Relaxed structures: Pbcm PbO(100) on Pnma YScO3(110)

2 cells of PbO(100) on 1 of YScO3(110), with [010] along [001]; the film is strained by +3.1% and −1.6% in the plane and −0.1% along its normal. The learned potential PET-MAD placed the film on the substrate, for up to three pairs of terminations. DFT then relaxed up to 6 Å on each side of the interface, with the rest of the substrate held and the rest of the film rigid, and the same atoms of each slab alone.

The interface (80 O, 32 Pb, 16 Sc and 16 Y atoms), relaxed in r2SCAN+rVV10:
144
Lattice="5.4169 0 0 0 9.7409 0 0 0 56" pbc="T T F"
Y 5.351 0.507 7.453
O 0.87 8.279 7.54
O 3.27 0.289 7.62
O 4.695 2.626 7.954
Sc 2.883 2.087 8.621
Sc 0.089 6.872 8.651
O 1.099 0.922 9.21
Y 2.494 8.783 9.328
O 2.053 3.748 9.406
O 4.571 5.413 9.734
O 1.664 6.723 9.786
O 4.662 8.279 9.847
Y 5.416 3.352 9.939
O 3.737 1.365 10.277
Sc 2.766 5.18 10.708
Sc 0 0.304 10.925
O 1.646 8.969 11.426
Y 0.113 6.918 11.711
O 0.691 2.084 11.75
O 3.753 3.736 11.928
O 1.099 4.944 12.038
O 3.413 6.603 12.234
Y 2.809 1.744 12.3
O 4.366 9.477 12.572
Sc 0 3.511 13.129
Sc 2.708 8.382 13.129
O 1.025 7.305 13.709
O 2.006 0.429 14.022
Y 2.606 5.322 13.991
O 4.392 2.051 14.239
O 1.683 3.296 14.333
O 4.715 4.917 14.55
Y 5.314 0.025 14.58
O 3.734 7.782 14.862
Sc 2.708 1.835 15.443
Sc 0 6.705 15.443
O 1.683 5.629 16.023
Y 0.102 3.646 16.305
O 0.702 8.494 16.336
O 3.734 0.374 16.552
O 1.025 1.619 16.647
O 3.41 3.241 16.863
Y 2.811 8.089 16.894
O 4.392 6.106 17.176
Sc 0 0.159 17.757
Sc 2.708 5.029 17.757
O 1.025 3.952 18.337
Y 2.606 1.969 18.619
O 2.006 6.817 18.65
O 4.392 8.439 18.866
O 1.683 9.684 18.961
O 4.715 1.565 19.177
Y 5.314 6.413 19.208
O 3.734 4.43 19.49
Sc 0 3.353 20.071
Sc 2.708 8.223 20.071
O 1.655 2.257 20.637
Y 0.096 0.252 20.887
O 0.7 5.133 20.974
O 3.806 6.795 21.169
O 1.046 7.997 21.282
Y 2.818 4.812 21.485
O 3.398 9.647 21.457
O 4.347 2.744 21.76
Sc 2.702 1.679 22.295
Sc 0.056 6.553 22.494
O 1.019 0.624 22.916
O 1.964 3.464 23.341
Y 2.695 8.39 23.268
O 4.365 5.001 23.379
O 1.867 6.317 23.479
Y 5.208 2.946 23.822
O 4.745 7.973 23.817
O 3.805 1.033 24.015
Sc 2.812 4.853 24.531
Sc 0.135 9.655 24.556
O 1.916 9.081 25.267
O 0.599 1.761 25.54
O 3.677 3.424 25.593
Y 2.646 1.486 25.856
Pb 5.183 1.948 27.963
Pb 2.355 4.442 28.062
Pb 5.144 6.749 28.118
Pb 2.403 8.873 28.107
O 2.045 1.781 28.207
O 0.19 4.138 28.637
O 0.238 8.994 28.636
O 1.893 6.657 28.751
O 2.901 4.109 30.165
O 4.625 6.531 30.246
O 4.646 1.698 30.282
O 2.926 8.978 30.32
Pb 2.448 1.842 30.534
Pb 5.058 4.26 30.785
Pb 5.109 9.249 30.799
Pb 2.51 6.773 30.912
Pb 5.166 1.897 33.954
Pb 2.328 4.349 33.955
Pb 5.166 6.768 33.954
Pb 2.328 9.219 33.955
O 1.93 1.905 34.502
O 0.147 4.336 34.504
O 1.93 6.776 34.502
O 0.147 9.206 34.504
O 4.638 1.907 36.117
O 2.855 4.335 36.116
O 4.638 6.778 36.117
O 2.855 9.205 36.116
Pb 2.457 1.9 36.664
Pb 5.037 4.344 36.666
Pb 2.457 6.771 36.664
Pb 5.037 9.215 36.666
Pb 5.166 1.897 39.864
Pb 2.328 4.349 39.865
Pb 5.166 6.768 39.864
Pb 2.328 9.219 39.865
O 1.93 1.905 40.412
O 0.147 4.336 40.414
O 1.93 6.776 40.412
O 0.147 9.206 40.414
O 4.638 1.907 42.027
O 2.855 4.335 42.026
O 4.638 6.778 42.027
O 2.855 9.205 42.026
Pb 2.457 1.9 42.574
Pb 5.037 4.344 42.576
Pb 2.457 6.771 42.574
Pb 5.037 9.215 42.576
Pb 5.18 1.913 45.792
Pb 2.342 4.348 45.792
Pb 5.18 6.783 45.792
Pb 2.342 9.218 45.792
O 1.949 1.909 46.329
O 0.156 4.346 46.33
O 1.949 6.779 46.329
O 0.156 9.216 46.33
O 4.663 1.914 47.953
O 2.861 4.348 47.951
O 4.663 6.784 47.953
O 2.861 9.218 47.951
Pb 2.473 1.906 48.486
Pb 5.051 4.339 48.487
Pb 2.473 6.777 48.486
Pb 5.051 9.209 48.487

The strained slab of Pbcm PbO(100) alone (32 O and 32 Pb atoms), relaxed in r2SCAN+rVV10:
64
Lattice="5.4169 0 0 0 9.7409 0 0 0 33.6" pbc="T T F"
Pb 5.208 1.744 6.563
Pb 2.385 4.179 6.562
Pb 5.208 6.614 6.563
Pb 2.383 9.049 6.561
O 1.964 1.971 7.122
O 0.211 4.404 7.123
O 1.964 6.84 7.122
O 0.21 9.276 7.122
O 4.669 1.964 8.707
O 2.923 4.397 8.707
O 4.669 6.833 8.708
O 2.92 9.266 8.707
Pb 2.5 1.748 9.269
Pb 5.09 4.183 9.268
Pb 2.5 6.619 9.27
Pb 5.089 9.054 9.269
Pb 5.2 1.815 12.506
Pb 2.361 4.267 12.507
Pb 5.2 6.686 12.506
Pb 2.361 9.137 12.507
O 1.964 1.823 13.054
O 0.18 4.253 13.056
O 1.964 6.693 13.054
O 0.18 9.124 13.056
O 4.672 1.825 14.67
O 2.889 4.253 14.668
O 4.672 6.695 14.67
O 2.889 9.123 14.668
Pb 2.491 1.818 15.216
Pb 5.071 4.262 15.219
Pb 2.491 6.688 15.216
Pb 5.071 9.133 15.219
Pb 5.2 1.815 18.416
Pb 2.361 4.267 18.417
Pb 5.2 6.686 18.416
Pb 2.361 9.137 18.417
O 1.964 1.823 18.964
O 0.18 4.253 18.966
O 1.964 6.693 18.964
O 0.18 9.124 18.966
O 4.672 1.825 20.58
O 2.889 4.253 20.578
O 4.672 6.695 20.58
O 2.889 9.123 20.578
Pb 2.491 1.818 21.126
Pb 5.071 4.262 21.128
Pb 2.491 6.688 21.126
Pb 5.071 9.133 21.128
Pb 5.214 1.83 24.345
Pb 2.376 4.265 24.344
Pb 5.214 6.701 24.345
Pb 2.376 9.136 24.344
O 1.983 1.826 24.881
O 0.19 4.264 24.882
O 1.983 6.697 24.881
O 0.19 9.134 24.882
O 4.697 1.832 26.505
O 2.895 4.266 26.503
O 4.697 6.702 26.505
O 2.895 9.136 26.503
Pb 2.506 1.824 27.038
Pb 5.084 4.256 27.039
Pb 2.506 6.694 27.038
Pb 5.084 9.127 27.039

The interface (80 O, 32 Pb, 16 Sc and 16 Y atoms), relaxed in r2SCAN+rVV10:
144
Lattice="5.4169 0 0 0 9.7409 0 0 0 56" pbc="T T F"
O 0.704 5.636 7.321
Y 2.659 5.24 7.886
O 3.444 7.277 7.852
O 3.901 3.228 8.031
Sc 5.254 6.801 8.57
Sc 2.573 2.067 8.85
O 1.339 0.5 9.069
O 1.793 3.787 9.54
Y 2.679 8.495 9.551
O 4.268 5.472 9.803
O 1.553 6.61 9.905
Y 5.088 3.46 9.965
O 4.783 8.318 10.066
O 3.813 1.438 10.273
Sc 0.12 0.326 10.828
Sc 2.597 5.182 11.003
O 1.699 8.982 11.563
O 0.749 2.133 11.719
Y 0.076 7.031 11.797
O 3.719 3.709 12.009
O 1.009 5.007 12.239
O 3.377 6.596 12.346
Y 2.847 1.656 12.38
O 4.395 9.485 12.63
Sc 0 3.511 13.238
Sc 2.708 8.382 13.238
O 1.025 7.305 13.818
O 2.006 0.429 14.131
Y 2.606 5.322 14.1
O 4.392 2.051 14.348
O 1.683 3.296 14.442
Y 5.314 0.025 14.69
O 4.715 4.917 14.659
O 3.734 7.782 14.972
Sc 2.708 1.835 15.552
Sc 0 6.705 15.552
O 1.683 5.629 16.132
Y 0.102 3.646 16.414
O 0.702 8.494 16.445
O 3.734 0.374 16.662
O 1.025 1.619 16.756
O 3.41 3.241 16.973
Y 2.811 8.089 17.004
O 4.392 6.106 17.286
Sc 0 0.159 17.866
Sc 2.708 5.029 17.866
O 1.025 3.952 18.446
Y 2.606 1.969 18.728
O 2.006 6.817 18.759
O 4.392 8.439 18.976
O 1.683 9.684 19.07
O 4.715 1.565 19.287
Y 5.314 6.413 19.317
O 3.734 4.43 19.6
Sc 0 3.353 20.18
Sc 2.708 8.223 20.18
O 1.691 2.261 20.795
Y 0.131 0.345 21.051
O 0.658 5.139 21.085
O 3.704 6.735 21.201
O 1 8.029 21.406
Y 2.781 4.693 21.598
O 3.45 9.6 21.692
O 4.41 2.725 21.85
Sc 5.299 6.557 22.436
Sc 2.828 1.652 22.605
O 1.101 0.558 23.173
O 2.068 3.405 23.342
Y 2.408 8.284 23.425
O 4.242 5.1 23.474
O 1.556 6.273 23.617
Y 5.38 3.217 23.847
O 4.525 7.964 23.939
O 4.057 1.475 24.341
Sc 5.321 9.664 24.669
Sc 2.538 4.912 24.776
O 1.309 8.494 25.346
O 0.741 4.473 25.527
Y 5.41 6.53 25.596
O 3.426 6.023 26.088
Pb 1.987 1.982 28.215
Pb 2.055 6.757 28.204
Pb 4.536 9.309 28.189
Pb 4.641 4.345 28.305
O 4.161 2.104 28.791
O 2.46 4.579 28.849
O 4.182 7.083 28.756
O 2.403 9.48 28.762
O 1.44 2.185 30.344
O 5.143 9.467 30.283
O 1.495 7.011 30.433
O 5.127 4.606 30.481
Pb 4.717 1.927 30.944
Pb 4.727 6.844 30.935
Pb 1.894 9.23 30.901
Pb 1.894 4.4 30.99
Pb 2.018 1.938 34.116
Pb 4.596 4.39 34.117
Pb 2.018 6.809 34.116
Pb 4.596 9.26 34.117
O 4.199 1.946 34.665
O 2.416 4.376 34.667
O 4.199 6.816 34.665
O 2.416 9.247 34.667
O 1.49 1.948 36.28
O 5.124 4.375 36.278
O 1.49 6.818 36.28
O 5.124 9.246 36.278
Pb 4.726 1.941 36.826
Pb 1.889 4.385 36.829
Pb 4.726 6.811 36.826
Pb 1.889 9.255 36.829
Pb 2.018 1.938 40.026
Pb 4.596 4.39 40.027
Pb 2.018 6.809 40.026
Pb 4.596 9.26 40.027
O 4.199 1.946 40.575
O 2.416 4.376 40.577
O 4.199 6.816 40.575
O 2.416 9.247 40.577
O 1.49 1.948 42.19
O 5.124 4.375 42.189
O 1.49 6.818 42.19
O 5.124 9.246 42.189
Pb 4.726 1.941 42.736
Pb 1.889 4.385 42.739
Pb 4.726 6.811 42.736
Pb 1.889 9.255 42.739
Pb 2.032 1.953 45.955
Pb 4.611 4.388 45.954
Pb 2.032 6.824 45.955
Pb 4.611 9.259 45.954
O 4.218 1.949 46.491
O 2.425 4.387 46.493
O 4.218 6.82 46.491
O 2.425 9.257 46.493
O 1.515 1.955 48.116
O 5.13 4.388 48.114
O 1.515 6.825 48.116
O 5.13 9.259 48.114
Pb 4.742 1.947 48.648
Pb 1.903 4.379 48.649
Pb 4.742 6.817 48.648
Pb 1.903 9.25 48.649
